Relaxed structures from a DFT study of the reaction SiH3CH3(g) → SiH2CH3* + H* (dissociative adsorption; SiH2CH3 goes to the C atom and H to the Si atom) at an atom of a step's edge and a top atom bonded to it (bare Si and bare C) on otherwise H-covered 4H-SiC(000-1) with bilayer steps

They can include metastable forms and reference structures, such as a clean host or a free molecule. Learned potentials proposed many of the starting structures, and made any amorphous part.

A slab (C81H76Si81), relaxed in r2SCAN+rVV10 with the first 96 atoms held:
238
Lattice="12.2996 0 0 0 21.3035 0 0 0 25" pbc="T T F"
H 0 0 6
H 3.075 0 6
H 6.15 0 6
H 9.225 0 6
H 1.537 2.663 6
H 4.612 2.663 6
H 7.687 2.663 6
H 10.762 2.663 6
H 0 5.326 6
H 3.075 5.326 6
H 6.15 5.326 6
H 9.225 5.326 6
H 1.537 7.989 6
H 4.612 7.989 6
H 7.687 7.989 6
H 10.762 7.989 6
H 0 10.652 6
H 3.075 10.652 6
H 6.15 10.652 6
H 9.225 10.652 6
H 1.537 13.315 6
H 4.612 13.315 6
H 7.687 13.315 6
H 10.762 13.315 6
H 0 15.978 6
H 3.075 15.978 6
H 6.15 15.978 6
H 9.225 15.978 6
H 1.537 18.641 6
H 4.612 18.641 6
H 7.687 18.641 6
H 10.762 18.641 6
Si 0 0 7.49
Si 3.075 0 7.49
Si 6.15 0 7.49
Si 9.225 0 7.49
Si 1.537 2.663 7.49
Si 4.612 2.663 7.49
Si 7.687 2.663 7.49
Si 10.762 2.663 7.49
Si 0 5.326 7.49
Si 3.075 5.326 7.49
Si 6.15 5.326 7.49
Si 9.225 5.326 7.49
Si 1.537 7.989 7.49
Si 4.612 7.989 7.49
Si 7.687 7.989 7.49
Si 10.762 7.989 7.49
Si 0 10.652 7.49
Si 3.075 10.652 7.49
Si 6.15 10.652 7.49
Si 9.225 10.652 7.49
Si 1.537 13.315 7.49
Si 4.612 13.315 7.49
Si 7.687 13.315 7.49
Si 10.762 13.315 7.49
Si 0 15.978 7.49
Si 3.075 15.978 7.49
Si 6.15 15.978 7.49
Si 9.225 15.978 7.49
Si 1.537 18.641 7.49
Si 4.612 18.641 7.49
Si 7.687 18.641 7.49
Si 10.762 18.641 7.49
C 0 1.775 8.117
C 3.075 1.775 8.117
C 6.15 1.775 8.117
C 9.225 1.775 8.117
C 1.537 4.438 8.117
C 4.612 4.438 8.117
C 7.687 4.438 8.117
C 10.762 4.438 8.117
C 0 7.101 8.117
C 3.075 7.101 8.117
C 6.15 7.101 8.117
C 9.225 7.101 8.117
C 1.537 9.764 8.117
C 4.612 9.764 8.117
C 7.687 9.764 8.117
C 10.762 9.764 8.117
C 0 12.427 8.117
C 3.075 12.427 8.117
C 6.15 12.427 8.117
C 9.225 12.427 8.117
C 1.537 15.09 8.117
C 4.612 15.09 8.117
C 7.687 15.09 8.117
C 10.762 15.09 8.117
C 0 17.753 8.117
C 3.075 17.753 8.117
C 6.15 17.753 8.117
C 9.225 17.753 8.117
C 1.537 20.416 8.117
C 4.612 20.416 8.117
C 7.687 20.416 8.117
C 10.762 20.416 8.117
Si 0 1.778 10.002
Si 3.075 1.779 10.002
Si 6.149 1.778 10.002
Si 9.225 1.777 10.002
Si 1.537 4.442 9.998
Si 4.611 4.441 9.997
Si 7.688 4.437 9.997
Si 10.763 4.44 9.998
Si 0.002 7.104 10
Si 3.069 7.113 10
Si 6.151 7.098 9.999
Si 9.229 7.102 9.996
Si 1.539 9.759 10.001
Si 4.591 9.771 10.007
Si 7.701 9.763 9.993
Si 10.769 9.761 10
Si 0.004 12.421 9.999
Si 3.079 12.421 10.003
Si 6.138 12.422 10.001
Si 9.227 12.424 9.997
Si 1.539 15.087 10.009
Si 4.611 15.088 10.009
Si 7.686 15.088 10.008
Si 10.764 15.088 10.008
Si 0.001 17.746 10.014
Si 3.075 17.745 10.014
Si 6.149 17.746 10.014
Si 9.225 17.746 10.014
Si 1.538 20.421 9.986
Si 4.612 20.421 9.986
Si 7.687 20.421 9.986
Si 10.762 20.421 9.986
C 1.538 0.889 10.591
C 4.612 0.889 10.591
C 7.687 0.889 10.591
C 10.762 0.888 10.591
C 0 3.554 10.591
C 3.075 3.555 10.592
C 6.149 3.555 10.591
C 9.225 3.554 10.591
C 1.537 6.215 10.583
C 4.611 6.218 10.582
C 7.69 6.214 10.58
C 10.763 6.215 10.583
C -0.001 8.872 10.632
C 3.065 8.872 10.627
C 6.16 8.869 10.63
C 9.228 8.871 10.631
C 1.537 11.532 10.63
C 4.61 11.542 10.642
C 7.688 11.535 10.626
C 10.762 11.532 10.63
C 0 14.194 10.629
C 3.075 14.196 10.629
C 6.15 14.196 10.628
C 9.225 14.195 10.628
C 0 19.537 10.567
C 3.075 19.537 10.567
C 6.15 19.537 10.567
C 9.225 19.537 10.567
C 1.537 16.866 10.664
C 4.612 16.866 10.664
C 7.688 16.866 10.664
C 10.762 16.866 10.664
H 1.537 0.883 11.692
H 4.612 0.882 11.692
H 7.687 0.883 11.692
H 10.762 0.883 11.692
H 0 3.558 11.693
H 3.074 3.558 11.693
H 6.15 3.555 11.693
H 9.225 3.556 11.693
H 1.54 6.205 11.682
H 4.585 6.2 11.682
H 7.711 6.19 11.678
H 10.764 6.2 11.682
H 0 19.583 11.661
H 3.075 19.583 11.661
H 6.15 19.583 11.661
H 9.225 19.583 11.661
Si 0.011 8.866 12.514
Si 3.114 8.893 12.534
Si 9.226 8.872 12.506
Si 6.087 9.128 12.458
Si 1.542 11.51 12.523
Si 7.69 11.544 12.51
Si 10.768 11.514 12.519
Si 0.002 14.17 12.517
Si 3.078 14.163 12.518
Si 6.146 14.169 12.517
Si 9.226 14.176 12.516
Si 4.607 11.472 12.574
Si 1.539 16.838 12.565
Si 4.612 16.839 12.565
Si 7.687 16.84 12.564
Si 10.763 16.842 12.564
H 6.22 7.319 13.018
H 3.069 7.469 13.005
H 9.195 7.471 13.049
H 12.295 7.462 13.036
C 1.541 9.733 13.119
C 7.687 9.74 13.117
C 10.761 9.73 13.121
C 0.001 12.394 13.116
C 3.072 12.393 13.125
C 6.152 12.398 13.119
C 9.231 12.397 13.117
C 1.539 15.045 13.115
C 4.612 15.047 13.115
C 7.687 15.048 13.114
C 10.764 15.049 13.115
C 4.604 9.727 13.164
C 0.001 17.598 13.314
C 3.075 17.598 13.314
C 6.15 17.598 13.314
C 9.225 17.599 13.313
H 0.003 18.688 13.301
H 3.074 18.688 13.301
H 6.149 18.689 13.301
H 9.225 18.689 13.301
H 7.002 5.345 14.068
H 1.555 9.74 14.219
H 10.763 9.736 14.221
H 7.648 9.788 14.211
H 0.002 12.402 14.217
H 3.059 12.395 14.225
H 6.17 12.403 14.22
H 9.224 12.405 14.217
H 1.539 15.033 14.216
H 4.612 15.034 14.216
H 7.687 15.036 14.215
H 10.763 15.037 14.216
Si 6.114 6.51 14.308
H 4.703 6.076 14.379
H 0.001 17.297 14.37
H 3.075 17.297 14.37
H 6.15 17.298 14.37
H 9.225 17.298 14.37
C 6.645 7.554 15.742
H 7.705 7.8 15.671
H 6.062 8.476 15.76
H 6.478 7.018 16.678

A slab (C81H76Si81), relaxed in r2SCAN+rVV10 with the first 96 atoms held:
238
Lattice="12.2996 0 0 0 21.3035 0 0 0 25" pbc="T T F"
H 0 0 6
H 3.075 0 6
H 6.15 0 6
H 9.225 0 6
H 1.537 2.663 6
H 4.612 2.663 6
H 7.687 2.663 6
H 10.762 2.663 6
H 0 5.326 6
H 3.075 5.326 6
H 6.15 5.326 6
H 9.225 5.326 6
H 1.537 7.989 6
H 4.612 7.989 6
H 7.687 7.989 6
H 10.762 7.989 6
H 0 10.652 6
H 3.075 10.652 6
H 6.15 10.652 6
H 9.225 10.652 6
H 1.537 13.315 6
H 4.612 13.315 6
H 7.687 13.315 6
H 10.762 13.315 6
H 0 15.978 6
H 3.075 15.978 6
H 6.15 15.978 6
H 9.225 15.978 6
H 1.537 18.641 6
H 4.612 18.641 6
H 7.687 18.641 6
H 10.762 18.641 6
Si 0 0 7.49
Si 3.075 0 7.49
Si 6.15 0 7.49
Si 9.225 0 7.49
Si 1.537 2.663 7.49
Si 4.612 2.663 7.49
Si 7.687 2.663 7.49
Si 10.762 2.663 7.49
Si 0 5.326 7.49
Si 3.075 5.326 7.49
Si 6.15 5.326 7.49
Si 9.225 5.326 7.49
Si 1.537 7.989 7.49
Si 4.612 7.989 7.49
Si 7.687 7.989 7.49
Si 10.762 7.989 7.49
Si 0 10.652 7.49
Si 3.075 10.652 7.49
Si 6.15 10.652 7.49
Si 9.225 10.652 7.49
Si 1.537 13.315 7.49
Si 4.612 13.315 7.49
Si 7.687 13.315 7.49
Si 10.762 13.315 7.49
Si 0 15.978 7.49
Si 3.075 15.978 7.49
Si 6.15 15.978 7.49
Si 9.225 15.978 7.49
Si 1.537 18.641 7.49
Si 4.612 18.641 7.49
Si 7.687 18.641 7.49
Si 10.762 18.641 7.49
C 0 1.775 8.117
C 3.075 1.775 8.117
C 6.15 1.775 8.117
C 9.225 1.775 8.117
C 1.537 4.438 8.117
C 4.612 4.438 8.117
C 7.687 4.438 8.117
C 10.762 4.438 8.117
C 0 7.101 8.117
C 3.075 7.101 8.117
C 6.15 7.101 8.117
C 9.225 7.101 8.117
C 1.537 9.764 8.117
C 4.612 9.764 8.117
C 7.687 9.764 8.117
C 10.762 9.764 8.117
C 0 12.427 8.117
C 3.075 12.427 8.117
C 6.15 12.427 8.117
C 9.225 12.427 8.117
C 1.537 15.09 8.117
C 4.612 15.09 8.117
C 7.687 15.09 8.117
C 10.762 15.09 8.117
C 0 17.753 8.117
C 3.075 17.753 8.117
C 6.15 17.753 8.117
C 9.225 17.753 8.117
C 1.537 20.416 8.117
C 4.612 20.416 8.117
C 7.687 20.416 8.117
C 10.762 20.416 8.117
Si 0 1.778 10.002
Si 3.075 1.779 10.002
Si 6.15 1.778 10.002
Si 9.225 1.777 10.002
Si 1.537 4.442 9.999
Si 4.611 4.441 9.997
Si 7.689 4.437 9.996
Si 10.763 4.44 9.998
Si 0.002 7.104 10
Si 3.069 7.113 10
Si 6.151 7.098 9.999
Si 9.229 7.102 9.997
Si 1.539 9.759 10.001
Si 4.591 9.771 10.007
Si 7.701 9.764 9.993
Si 10.769 9.761 9.999
Si 0.004 12.421 9.999
Si 3.079 12.421 10.003
Si 6.138 12.422 10.001
Si 9.227 12.424 9.996
Si 1.539 15.087 10.009
Si 4.611 15.087 10.009
Si 7.686 15.088 10.008
Si 10.764 15.088 10.008
Si 0.001 17.746 10.014
Si 3.075 17.745 10.014
Si 6.149 17.745 10.014
Si 9.225 17.746 10.014
Si 1.538 20.421 9.986
Si 4.612 20.421 9.986
Si 7.687 20.421 9.986
Si 10.762 20.421 9.986
C 1.538 0.889 10.591
C 4.612 0.889 10.591
C 7.687 0.889 10.591
C 10.762 0.888 10.59
C 0 3.554 10.591
C 3.075 3.555 10.592
C 6.149 3.555 10.591
C 9.225 3.554 10.591
C 1.537 6.215 10.583
C 4.611 6.219 10.582
C 7.69 6.214 10.58
C 10.763 6.215 10.583
C -0.001 8.872 10.632
C 3.065 8.872 10.628
C 6.16 8.869 10.629
C 9.228 8.871 10.632
C 1.537 11.532 10.63
C 4.61 11.542 10.642
C 7.688 11.535 10.625
C 10.762 11.532 10.63
C 0 14.194 10.629
C 3.075 14.195 10.629
C 6.15 14.195 10.628
C 9.225 14.195 10.628
C 0 19.536 10.567
C 3.075 19.536 10.567
C 6.15 19.536 10.567
C 9.225 19.536 10.567
C 1.537 16.866 10.664
C 4.612 16.866 10.664
C 7.688 16.866 10.664
C 10.762 16.866 10.664
H 1.537 0.883 11.692
H 4.612 0.882 11.692
H 7.687 0.882 11.692
H 10.762 0.882 11.692
H 0 3.558 11.693
H 3.076 3.559 11.693
H 6.15 3.556 11.693
H 9.224 3.556 11.693
H 1.539 6.205 11.682
H 4.586 6.201 11.682
H 7.71 6.19 11.679
H 10.765 6.2 11.682
H 0 19.583 11.661
H 3.075 19.583 11.661
H 6.15 19.583 11.661
H 9.225 19.583 11.661
Si 0.01 8.866 12.514
Si 3.114 8.893 12.534
Si 9.225 8.872 12.506
Si 6.087 9.129 12.456
Si 1.541 11.51 12.523
Si 7.691 11.545 12.509
Si 10.767 11.514 12.519
Si 0.002 14.17 12.517
Si 3.078 14.163 12.518
Si 6.146 14.169 12.516
Si 9.227 14.177 12.516
Si 4.607 11.471 12.574
Si 1.539 16.838 12.565
Si 4.612 16.839 12.565
Si 7.687 16.84 12.564
Si 10.763 16.842 12.565
H 6.226 7.318 13.023
H 3.068 7.469 13.004
H 12.294 7.462 13.036
H 9.193 7.472 13.05
C 1.541 9.733 13.119
C 7.688 9.742 13.117
C 10.761 9.73 13.121
C 0.001 12.395 13.117
C 3.072 12.393 13.125
C 6.153 12.397 13.12
C 9.232 12.398 13.117
C 1.539 15.045 13.115
C 4.612 15.047 13.115
C 7.687 15.047 13.114
C 10.764 15.049 13.115
C 4.605 9.725 13.164
C 0.002 17.597 13.314
C 3.075 17.597 13.314
C 6.15 17.598 13.314
C 9.225 17.598 13.313
H 0.004 18.688 13.303
H 3.074 18.688 13.302
H 6.149 18.688 13.303
H 9.224 18.689 13.303
H 7.014 5.371 14.115
H 1.552 9.741 14.218
H 10.763 9.736 14.221
H 7.649 9.79 14.211
H 0.002 12.402 14.217
H 3.059 12.394 14.225
H 6.17 12.403 14.22
H 9.224 12.406 14.217
H 1.539 15.033 14.216
H 4.613 15.034 14.216
H 7.687 15.035 14.215
H 10.763 15.038 14.216
Si 6.101 6.524 14.32
H 4.695 6.068 14.364
H 0.001 17.296 14.37
H 3.075 17.296 14.37
H 6.15 17.296 14.37
H 9.225 17.296 14.37
H 7.64 7.86 15.693
C 6.584 7.592 15.753
H 5.98 8.501 15.755
H 6.415 7.057 16.69

A slab (C81H76Si81), relaxed in r2SCAN+rVV10 with the first 96 atoms held:
238
Lattice="12.2996 0 0 0 21.3035 0 0 0 25" pbc="T T F"
H 0 0 6
H 3.075 0 6
H 6.15 0 6
H 9.225 0 6
H 1.537 2.663 6
H 4.612 2.663 6
H 7.687 2.663 6
H 10.762 2.663 6
H 0 5.326 6
H 3.075 5.326 6
H 6.15 5.326 6
H 9.225 5.326 6
H 1.537 7.989 6
H 4.612 7.989 6
H 7.687 7.989 6
H 10.762 7.989 6
H 0 10.652 6
H 3.075 10.652 6
H 6.15 10.652 6
H 9.225 10.652 6
H 1.537 13.315 6
H 4.612 13.315 6
H 7.687 13.315 6
H 10.762 13.315 6
H 0 15.978 6
H 3.075 15.978 6
H 6.15 15.978 6
H 9.225 15.978 6
H 1.537 18.641 6
H 4.612 18.641 6
H 7.687 18.641 6
H 10.762 18.641 6
Si 0 0 7.49
Si 3.075 0 7.49
Si 6.15 0 7.49
Si 9.225 0 7.49
Si 1.537 2.663 7.49
Si 4.612 2.663 7.49
Si 7.687 2.663 7.49
Si 10.762 2.663 7.49
Si 0 5.326 7.49
Si 3.075 5.326 7.49
Si 6.15 5.326 7.49
Si 9.225 5.326 7.49
Si 1.537 7.989 7.49
Si 4.612 7.989 7.49
Si 7.687 7.989 7.49
Si 10.762 7.989 7.49
Si 0 10.652 7.49
Si 3.075 10.652 7.49
Si 6.15 10.652 7.49
Si 9.225 10.652 7.49
Si 1.537 13.315 7.49
Si 4.612 13.315 7.49
Si 7.687 13.315 7.49
Si 10.762 13.315 7.49
Si 0 15.978 7.49
Si 3.075 15.978 7.49
Si 6.15 15.978 7.49
Si 9.225 15.978 7.49
Si 1.537 18.641 7.49
Si 4.612 18.641 7.49
Si 7.687 18.641 7.49
Si 10.762 18.641 7.49
C 0 1.775 8.117
C 3.075 1.775 8.117
C 6.15 1.775 8.117
C 9.225 1.775 8.117
C 1.537 4.438 8.117
C 4.612 4.438 8.117
C 7.687 4.438 8.117
C 10.762 4.438 8.117
C 0 7.101 8.117
C 3.075 7.101 8.117
C 6.15 7.101 8.117
C 9.225 7.101 8.117
C 1.537 9.764 8.117
C 4.612 9.764 8.117
C 7.687 9.764 8.117
C 10.762 9.764 8.117
C 0 12.427 8.117
C 3.075 12.427 8.117
C 6.15 12.427 8.117
C 9.225 12.427 8.117
C 1.537 15.09 8.117
C 4.612 15.09 8.117
C 7.687 15.09 8.117
C 10.762 15.09 8.117
C 0 17.753 8.117
C 3.075 17.753 8.117
C 6.15 17.753 8.117
C 9.225 17.753 8.117
C 1.537 20.416 8.117
C 4.612 20.416 8.117
C 7.687 20.416 8.117
C 10.762 20.416 8.117
Si 0 1.778 10.002
Si 3.075 1.779 10.002
Si 6.15 1.778 10.002
Si 9.225 1.777 10.002
Si 1.537 4.442 9.999
Si 4.611 4.441 9.999
Si 7.688 4.438 9.999
Si 10.763 4.44 9.998
Si 0.002 7.104 10
Si 3.07 7.11 10
Si 6.151 7.095 9.998
Si 9.228 7.101 9.998
Si 1.538 9.758 10
Si 4.585 9.772 10.004
Si 7.708 9.764 9.99
Si 10.769 9.761 9.999
Si 0.004 12.421 9.999
Si 3.078 12.422 10.003
Si 6.138 12.423 10.001
Si 9.229 12.424 9.997
Si 1.539 15.088 10.009
Si 4.612 15.088 10.009
Si 7.687 15.088 10.008
Si 10.764 15.088 10.008
Si 0.001 17.746 10.015
Si 3.075 17.745 10.015
Si 6.15 17.745 10.015
Si 9.225 17.746 10.014
Si 1.538 20.421 9.986
Si 4.613 20.421 9.986
Si 7.687 20.421 9.986
Si 10.762 20.421 9.986
C 1.538 0.889 10.591
C 4.612 0.889 10.591
C 7.687 0.889 10.591
C 10.762 0.889 10.591
C 0 3.554 10.591
C 3.075 3.555 10.592
C 6.149 3.555 10.592
C 9.225 3.554 10.592
C 1.537 6.214 10.583
C 4.612 6.22 10.585
C 7.689 6.217 10.583
C 10.763 6.214 10.582
C -0.001 8.872 10.632
C 3.063 8.87 10.625
C 6.159 8.871 10.623
C 9.229 8.872 10.63
C 1.538 11.532 10.63
C 4.609 11.543 10.643
C 7.688 11.533 10.628
C 10.763 11.531 10.63
C 0 14.193 10.629
C 3.075 14.195 10.63
C 6.151 14.195 10.629
C 9.226 14.194 10.629
C 0 19.537 10.568
C 3.075 19.536 10.567
C 6.15 19.536 10.568
C 9.225 19.536 10.567
C 1.537 16.866 10.664
C 4.613 16.866 10.664
C 7.688 16.865 10.664
C 10.763 16.866 10.664
H 1.538 0.883 11.692
H 4.612 0.882 11.692
H 7.687 0.883 11.692
H 10.763 0.883 11.692
H 0 3.558 11.692
H 3.074 3.558 11.693
H 6.148 3.558 11.694
H 9.227 3.556 11.693
H 1.539 6.204 11.682
H 4.602 6.205 11.685
H 7.695 6.203 11.683
H 10.764 6.199 11.682
H 0 19.583 11.662
H 3.075 19.583 11.661
H 6.15 19.583 11.662
H 9.225 19.583 11.661
Si 6.089 9.195 12.424
Si 0.01 8.863 12.515
Si 3.11 8.883 12.529
Si 9.232 8.86 12.507
Si 1.542 11.507 12.522
Si 7.696 11.545 12.513
Si 10.77 11.51 12.52
Si 0.003 14.168 12.517
Si 3.078 14.163 12.519
Si 6.148 14.169 12.517
Si 9.228 14.175 12.517
Si 4.608 11.479 12.575
Si 1.539 16.837 12.566
Si 4.613 16.837 12.566
Si 7.688 16.84 12.565
Si 10.764 16.84 12.565
H 3.076 7.465 13.014
H 9.218 7.459 13.03
H 12.296 7.459 13.033
C 1.543 9.73 13.118
C 7.689 9.726 13.121
C 10.762 9.729 13.121
C 0.003 12.392 13.116
C 3.071 12.391 13.127
C 6.156 12.395 13.122
C 9.235 12.395 13.12
C 1.54 15.044 13.115
C 4.613 15.045 13.116
C 7.688 15.046 13.115
C 10.765 15.047 13.115
C 4.603 9.722 13.153
C 0.002 17.596 13.314
C 3.076 17.596 13.314
C 6.15 17.597 13.314
C 9.226 17.597 13.313
H 0.004 18.687 13.299
H 3.076 18.686 13.299
H 6.15 18.687 13.299
H 9.226 18.688 13.3
H 6.101 6.744 13.476
H 7.052 5.329 13.934
H 1.556 9.736 14.217
H 10.762 9.73 14.22
H 7.63 9.76 14.215
H 0.004 12.399 14.217
H 3.058 12.392 14.227
H 6.172 12.401 14.222
H 9.228 12.402 14.22
H 1.539 15.032 14.216
H 4.613 15.032 14.217
H 7.688 15.034 14.216
H 10.765 15.035 14.216
C 6.283 6.024 14.279
H 5.354 5.47 14.427
H 0.001 17.298 14.371
H 3.076 17.297 14.371
H 6.15 17.298 14.371
H 9.226 17.299 14.37
H 8.095 7.603 15.657
Si 6.804 6.893 15.852
H 5.781 7.876 16.281
H 6.993 5.894 16.937
